Relaxed structures: amorphous Sb25Ga15Te60

A learned potential made each cell by melting and quenching, and set its density. DFT then relaxed only the atoms.

A cell of the glass (12 Ga, 20 Sb and 48 Te atoms), relaxed in r2SCAN-D3:
80
Lattice="13.9581 0 0 0 13.9581 0 0 0 13.9581" pbc="T T T"
Sb 8.344 8.938 0.179
Ga 5.925 2.411 0.346
Sb 9.335 13.436 0.449
Te 5.343 13.838 0.765
Te 11.59 6.53 0.931
Sb 11.904 3.345 1.001
Te 2.372 4.024 0.999
Te 10.536 10.593 1.049
Te 11.972 0.36 1.143
Sb 13.199 8.843 1.517
Te 6.218 4.63 1.66
Ga 3.249 10.383 1.686
Sb 2.447 0.599 1.848
Te 2.067 7.918 1.903
Ga 0.226 3.589 2.448
Te 1.413 11.981 2.471
Te 5.65 10.346 2.563
Te 8.91 3.503 2.909
Ga 9.988 6.02 2.99
Te 8.467 13.57 3.145
Ga 10.981 0.231 3.652
Te 8.091 7.711 3.659
Te 0.451 1.341 3.798
Sb 4.722 3.894 3.994
Sb 10.125 10.334 4.126
Te 0.437 5.474 4.317
Sb 12.578 8.872 4.394
Te 4.468 0.299 4.547
Te 4.241 6.615 4.675
Ga 4.987 11.64 4.701
Te 12.273 12.149 4.69
Te 11.017 2.615 4.781
Te 11.482 6.219 5.193
Sb 7.321 3.773 5.346
Te 2.991 10.2 5.714
Sb 6.946 0.897 5.895
Sb 0.07 3.336 6.304
Sb 8.817 7.025 6.324
Te 6.894 11.366 6.477
Te 1.701 12.534 6.452
Te 2.858 3.192 6.761
Sb 3.219 5.935 7.237
Te 10.018 9.504 7.187
Te 9.903 13.944 7.43
Te 0.231 8.758 7.732
Te 5.815 5.124 7.935
Sb 13.418 11.792 8.142
Ga 5.244 11.713 8.446
Sb 5.901 1.915 8.471
Te 3.389 13.539 8.463
Te 13.94 0.923 8.555
Te 0.028 5.011 8.686
Ga 11.838 8.345 8.823
Te 11.346 5.776 9.075
Te 8.377 3.094 9.159
Sb 11.322 1.665 9.26
Te 4.377 9.318 9.321
Sb 9.275 12.149 9.54
Te 8.139 7.48 9.815
Ga 1.661 9.212 9.939
Te 6.656 13.364 10.076
Te 2.599 3.611 10.61
Te 0.691 11.53 10.62
Sb 7.095 5.059 10.846
Te 11.578 9.641 11.152
Te 10.994 13.598 11.242
Te 0.993 7.272 11.558
Te 4.889 2.586 11.759
Ga 5.252 9.496 11.843
Sb 9.863 7.617 12.02
Sb 4.014 13.755 12.164
Te 12.748 3.587 12.316
Te 7.377 10.929 12.415
Ga 1.273 3.093 12.78
Te 9.15 4.671 12.886
Te 8.187 1.99 12.993
Te 5.239 7.188 13.026
Te 3.163 10.683 13.001
Te 1.359 0.426 13.061
Ga 2.719 7.899 13.315

A cell of the glass (12 Ga, 20 Sb and 48 Te atoms), relaxed in r2SCAN-D3:
80
Lattice="13.9581 0 0 0 13.9581 0 0 0 13.9581" pbc="T T T"
Sb 10.787 12.939 0.047
Te 11.052 2.546 0.122
Ga 8.502 2.819 0.432
Sb 5.371 11.038 0.407
Te 2.662 7.507 0.53
Sb 5.454 6.159 0.627
Te 4.044 3.561 1.103
Te 12.646 9.348 1.395
Sb 1.295 11.271 1.427
Sb 1.293 4.818 1.53
Te 8.623 9.29 1.454
Te 8.232 5.156 1.584
Te 3.549 13.22 1.577
Te 6.981 1.386 2.171
Te 0.321 1.993 2.204
Ga 11.579 1.937 2.589
Te 12.51 5.529 2.673
Te 10.772 13.138 2.937
Te 5.284 7.622 2.973
Ga 7.706 3.497 3.569
Te 6.486 11.238 3.572
Ga 8.1 13.391 3.567
Te 0.354 12.554 3.786
Sb 2.396 2.186 4.113
Te 2.423 9.114 4.344
Sb 3.894 12.293 4.328
Te 9.174 7.193 4.417
Te 10.123 2.804 4.606
Te 2.393 4.984 4.706
Ga 6.674 6.636 4.902
Te 12.106 9.075 5.118
Sb 13.517 5.759 5.226
Sb 5.044 0.94 5.354
Ga 0.377 10.408 5.365
Te 6.287 4.16 5.597
Te 10.356 5.362 6.033
Te 7.689 0.022 6.178
Sb 1.12 0.839 6.357
Te 11.306 13.724 6.454
Sb 13.444 3.182 6.711
Ga 3.623 9.048 6.714
Sb 6.977 10.828 6.887
Te 5.975 7.934 7.094
Te 10.426 9.924 7.195
Te 4.262 11.458 7.553
Te 3.595 1.335 7.727
Te 0.676 11.286 7.819
Ga 11.438 1.918 7.936
Sb 2.94 5.277 8.009
Ga 12.082 11.826 8.044
Te 1.769 7.823 8.062
Te 9.058 2.945 8.308
Te 12.343 6.139 8.86
Sb 0.487 4.21 9.182
Te 6.443 0.026 9.498
Te 8.404 6.584 9.511
Te 8.146 10.944 9.634
Sb 10.019 8.814 9.974
Te 0.691 0.705 10.072
Sb 8.874 1.103 10.426
Te 12.136 1.771 10.459
Sb 10.438 4.936 10.579
Te 11.452 12.04 10.591
Te 4.027 5.266 10.915
Te 4.63 8.907 10.929
Sb 0.252 11.987 11.134
Te 0.338 8.344 11.234
Ga 2.702 7.419 11.894
Te 3.822 11.377 11.932
Ga 5.97 0.49 12.048
Te 3.407 0.845 11.997
Te 7.298 2.898 12.054
Ga 3.037 3.408 12.582
Te 0.496 4.032 12.812
Te 10.613 6.757 12.854
Te 6.955 8.701 13.147
Sb 13.321 7.112 13.561
Sb 10.595 10.047 13.586
Te 7.443 12.808 13.556
Te 13.743 13.147 13.791

A cell of the glass (12 Ga, 20 Sb and 48 Te atoms), relaxed in r2SCAN-D3:
80
Lattice="13.9581 0 0 0 13.9581 0 0 0 13.9581" pbc="T T T"
Te 6.582 1.002 0.058
Te 6.729 7.971 0.467
Te 2.33 6.012 0.729
Te 1.959 10.036 0.871
Te 10.533 1.422 1.151
Te 2.506 1.731 1.179
Te 9.407 5.56 1.461
Ga 12.021 5.652 1.69
Te 13.034 8.046 1.691
Te 8.879 11.735 1.686
Te 6.141 3.837 1.837
Ga 3.534 3.993 1.963
Te 4.727 11.723 1.966
Sb 3.715 8.093 2.11
Sb 1.553 12.323 2.539
Te 12.518 12.036 2.582
Sb 6.61 13.422 3.144
Sb 9.92 3.315 3.417
Te 6.243 6.088 3.425
Te 12.655 3.955 3.526
Te 10.065 9.164 4.228
Sb 12.944 9.41 4.431
Te 2.673 4.475 4.514
Sb 2.23 7.342 4.481
Te 6.506 9.175 4.529
Te 0.695 1.005 4.647
Te 4.28 0.963 4.745
Ga 12.525 13.512 4.863
Te 2.273 11.084 5
Te 10.196 0.862 5.327
Ga 5.176 4.818 5.402
Te 6.602 11.769 5.516
Te 9.085 5.041 5.798
Te 6.261 2.447 6.008
Te 12.94 6.933 6.026
Ga 10.386 7.304 6.097
Ga 2.297 13.507 6.122
Sb 4.253 8.534 6.207
Sb 9.738 11.285 6.428
Te 12.714 11.533 6.692
Ga 10.472 3.059 6.97
Te 13.024 3.302 7.386
Te 5.63 6.387 7.407
Te 9.442 8.974 8.103
Te 2.602 3.692 8.213
Te 2.148 7.201 8.613
Te 4.569 11.044 8.578
Te 1.578 13.894 8.565
Sb 5.266 3.479 8.829
Sb 13.279 7.611 8.97
Te 8.955 2.905 9.127
Sb 12.06 13.867 9.091
Te 9.339 12.79 9.236
Te 10.029 5.357 9.723
Ga 3.783 13.225 9.735
Sb 12.847 4.766 9.757
Sb 2.366 9.839 9.88
Te 5.797 0.891 9.964
Ga 10.45 10.525 10.094
Te 6.238 8.421 10.331
Te 12.971 11.402 10.335
Te 1.362 2.737 11.216
Te 11.529 1.474 11.362
Sb 2.797 6.21 11.738
Te 5.195 4.636 11.871
Te 0.074 7.982 11.904
Te 6.95 11.615 11.94
Sb 4.016 8.859 12.025
Sb 7.353 6.533 12.064
Te 10.005 8.934 12.194
Te 2.935 12.913 12.302
Sb 3.687 1.773 12.506
Te 12.553 4.568 13.238
Te 12.605 11.951 13.224
Sb 13.654 1.888 13.344
Sb 8.917 13.487 13.35
Sb 9.849 3.568 13.407
Ga 12.387 9.318 13.39
Ga 5.234 12.709 13.577
Ga 8.043 10.056 13.716

A cell of the glass (12 Ga, 20 Sb and 48 Te atoms), relaxed in r2SCAN-D3:
80
Lattice="13.9581 0 0 0 13.9581 0 0 0 13.9581" pbc="T T T"
Te 8.322 9.387 0.001
Te 6.417 7.208 0.101
Sb 8.702 5.398 0.465
Te 2.45 7.096 0.462
Te 12.349 8.188 0.482
Ga 2.731 12.543 0.587
Sb 10.212 13.272 0.631
Te 0.249 11.862 0.667
Te 4.79 4.553 0.819
Sb 11.228 3.501 0.929
Ga 1.481 2.485 1.4
Te 3.67 0.958 1.476
Te 13.108 1.205 1.552
Te 4.361 10.724 1.626
Sb 7.159 3.16 1.663
Te 10.372 11.052 2.406
Ga 2.858 8.69 2.471
Sb 6.94 8.573 2.627
Te 9.457 1.316 3.03
Sb 9.262 6.878 2.99
Ga 0.405 11.416 3.238
Te 1.313 4.298 3.281
Ga 3.966 4.828 3.333
Te 6.687 13.131 3.475
Te 0.768 9.003 3.99
Te 2.284 13.178 4.003
Te 4.463 7.315 4.095
Sb 12.043 1.184 4.234
Te 12.054 12.192 4.369
Te 7.571 5.234 4.461
Te 11.776 4.603 4.643
Sb 4.59 11.659 4.647
Te 4.651 2.971 5.028
Ga 2.068 2.877 5.481
Te 7.728 9.87 5.504
Te 10.333 8.958 5.66
Sb 7.226 0.464 5.92
Sb 9.417 3.765 6.01
Te 0.81 0.602 6.138
Te 1.6 4.825 7.122
Te 9.307 12.753 7.055
Te 4.93 13.341 7.084
Te 2.76 9.648 7.273
Sb 12.776 4.741 7.383
Te 5.683 6.761 7.553
Te 12.601 1.644 7.859
Te 9.477 5.847 7.923
Ga 6.765 9.094 7.891
Ga 10.442 10.165 7.98
Te 12.849 7.674 8.357
Te 12.66 11.485 8.376
Sb 4.782 10.737 8.921
Ga 1.355 8.395 9.042
Te 2.827 1.831 9.332
Te 7.883 2.341 9.376
Sb 9.442 0 9.607
Te 8.755 9.245 9.675
Sb 2.129 13.117 9.932
Sb 10.206 3.85 10.008
Ga 5.024 6.767 9.996
Sb 0.254 2.639 10.156
Te 2.432 6.264 10.37
Ga 11.882 12.785 10.452
Te 12.752 6.045 10.948
Te 7.352 12.623 10.952
Te 6.322 4.789 11.153
Te 1.001 9.964 11.225
Sb 8.84 5.951 11.37
Te 5.108 9.082 11.358
Te 13.863 0.186 11.574
Sb 12.274 8.805 11.701
Te 3.9 12.948 12.149
Ga 2.741 8.209 12.16
Te 10.918 11.394 12.41
Te 11.085 2.148 12.461
Sb 4.211 1.914 12.752
Te 1.542 3.426 12.956
Te 7.265 1.626 13.207
Sb 7.447 12.705 13.814
Te 13.134 5.524 13.894

A cell of the glass (12 Ga, 20 Sb and 48 Te atoms), relaxed in r2SCAN-D3:
80
Lattice="13.9581 0 0 0 13.9581 0 0 0 13.9581" pbc="T T T"
Te 0.08 9.169 0.17
Te 7.86 12.669 0.503
Te 9.463 2.301 0.632
Sb 2.362 3.421 0.602
Te 3.874 0.995 0.707
Te 11.695 12.709 0.732
Sb 8.895 9.989 1.04
Sb 1.042 6.673 1.22
Te 13.592 2.376 1.4
Te 8.916 6.618 1.572
Sb 1.551 13.48 1.747
Te 3.54 11.435 1.859
Sb 6.867 3.836 2.219
Te 6.437 9.707 2.402
Ga 1.463 9.985 2.437
Sb 9.647 13.423 2.607
Te 12.62 6.408 2.654
Te 4.938 5.685 3.04
Ga 6.969 7.323 3.229
Te 13.492 11.376 3.351
Sb 4.89 2.107 3.503
Te 11.878 2.26 3.725
Te 2.338 7.953 3.768
Te 6.354 13.702 3.754
Te 9.84 10.956 4.082
Te 1.585 3.868 4.418
Sb 10.346 4.764 4.673
Te 2.407 13.78 5.312
Te 12.007 8.546 5.511
Te 8.128 6.917 5.597
Ga 0.498 11.98 5.678
Ga 4.926 12.867 5.742
Te 9.226 2.523 5.994
Sb 13.571 2.73 6.098
Sb 0.699 7.634 6.07
Te 5.575 10.364 6.073
Ga 8.156 11.098 6.092
Te 5.551 3.013 6.177
Ga 3.143 4.143 6.484
Te 12.295 13.145 6.546
Ga 6.146 5.583 6.656
Te 12.229 5.265 6.776
Te 3.78 6.592 7.128
Te 1.332 10.114 7.274
Te 8.565 13.35 7.369
Ga 2.625 0.526 7.902
Sb 12.024 10.02 7.994
Te 9.046 9.518 8.121
Te 5.222 0.063 8.194
Te 1.831 2.963 8.44
Ga 9.272 3.115 8.605
Te 6.915 4.841 9.117
Sb 5.247 11.252 9.121
Sb 12.804 13.928 9.211
Te 11.741 3.639 9.305
Te 1.482 12.784 9.525
Sb 8.162 11.749 9.659
Te 12.171 7.868 9.866
Te 6.343 7.486 9.996
Te 2.444 8.86 10.328
Te 8.118 1.575 10.404
Te 11.505 11.962 10.707
Sb 3.855 6.569 11.165
Ga 0.189 8.148 11.469
Te 9.57 5.492 11.563
Te 12.254 2.056 11.741
Sb 3.216 0.3 11.818
Te 2.091 3.022 11.828
Te 5.285 11.755 12.094
Te 8.756 9.399 12.196
Ga 8.34 3.3 12.394
Te 0.067 5.688 12.377
Sb 10.204 13.935 12.605
Sb 7.55 6.946 12.926
Te 0.916 13.02 12.922
Sb 3.07 10.244 13.01
Te 5.967 3.806 13.48
Te 4.205 7.645 13.776
Ga 11.671 3.535 13.861
Sb 11.551 6.179 13.853

A cell of the glass (12 Ga, 20 Sb and 48 Te atoms), relaxed in r2SCAN-D3:
80
Lattice="13.9581 0 0 0 13.9581 0 0 0 13.9581" pbc="T T T"
Te 12.787 2.532 0.168
Ga 1.117 1.677 1.1
Ga 3.621 6.376 1.183
Te 0.745 13.016 1.276
Sb 8.248 11.869 1.459
Te 12.127 7.213 1.614
Te 5.553 8.047 1.884
Te 4.724 4.184 1.953
Te 10.78 10.865 2.015
Te 5.192 0.102 2.118
Te 8.71 4.992 2.511
Sb 0.239 9.356 2.45
Sb 9.561 8.184 2.587
Te 9.473 1.086 2.724
Te 1.696 6.931 3.037
Te 2.959 10.973 3.32
Te 1.432 2.234 3.577
Te 7.155 10.546 3.613
Ga 7.05 0.859 3.749
Sb 6.273 5.729 3.709
Te 12.444 4.049 3.775
Ga 3.744 8.548 3.766
Ga 3.86 1.497 3.864
Ga 10.19 4.811 4.71
Te 10.658 13.698 4.788
Te 12.972 10.013 5.041
Te 5.837 2.854 5.075
Te 10.632 7.377 5.259
Te 13.879 12.592 5.507
Te 7.334 12.991 5.68
Ga 13.468 4.009 6.12
Sb 2.553 11.522 6.099
Te 4.042 7.681 6.202
Te 3.232 0.321 6.387
Te 2.074 4.495 6.445
Sb 8.147 8.122 6.566
Te 9.124 3.613 6.739
Ga 10.612 1.463 6.824
Sb 0.577 8.014 7.077
Te 9.367 10.566 7.163
Te 5.494 9.767 7.271
Sb 5.879 0.792 7.383
Te 13.085 1.804 7.493
Te 12.57 5.957 7.828
Te 9.447 13.807 8.572
Ga 0.967 4.933 8.762
Te 13.655 10.163 8.804
Te 8.904 7.059 9.104
Sb 6.029 5.545 9.196
Te 5.772 12.458 9.311
Te 2.151 7.22 9.438
Sb 10.538 9.395 9.448
Te 2.93 11.739 9.522
Te 4.256 3.269 9.699
Sb 7.323 3.077 10.06
Te 10.409 3.597 10.419
Sb 6.219 9.121 10.393
Ga 10.662 0.934 10.568
Te 0.32 3.449 10.746
Ga 0.109 8.372 10.72
Te 12.883 13.54 11.086
Te 11.994 6.917 11.326
Sb 3.178 0.449 11.373
Sb 3.577 9.607 11.368
Te 9.661 11.297 11.588
Ga 2.641 3.902 11.728
Te 5.913 13.791 11.723
Sb 5.991 6.554 11.858
Te 3.136 6.432 12.558
Te 6.82 3.57 12.808
Sb 1.768 12.173 12.767
Te 9.31 0.684 12.897
Sb 7.52 10.084 12.923
Te 0.464 9.374 13.125
Sb 9.667 3.524 13.2
Sb 11.472 8.891 13.307
Te 8.745 7.609 13.542
Te 3.317 2.238 13.654
Te 4.077 10.904 13.829
Sb 12.069 13.796 13.792
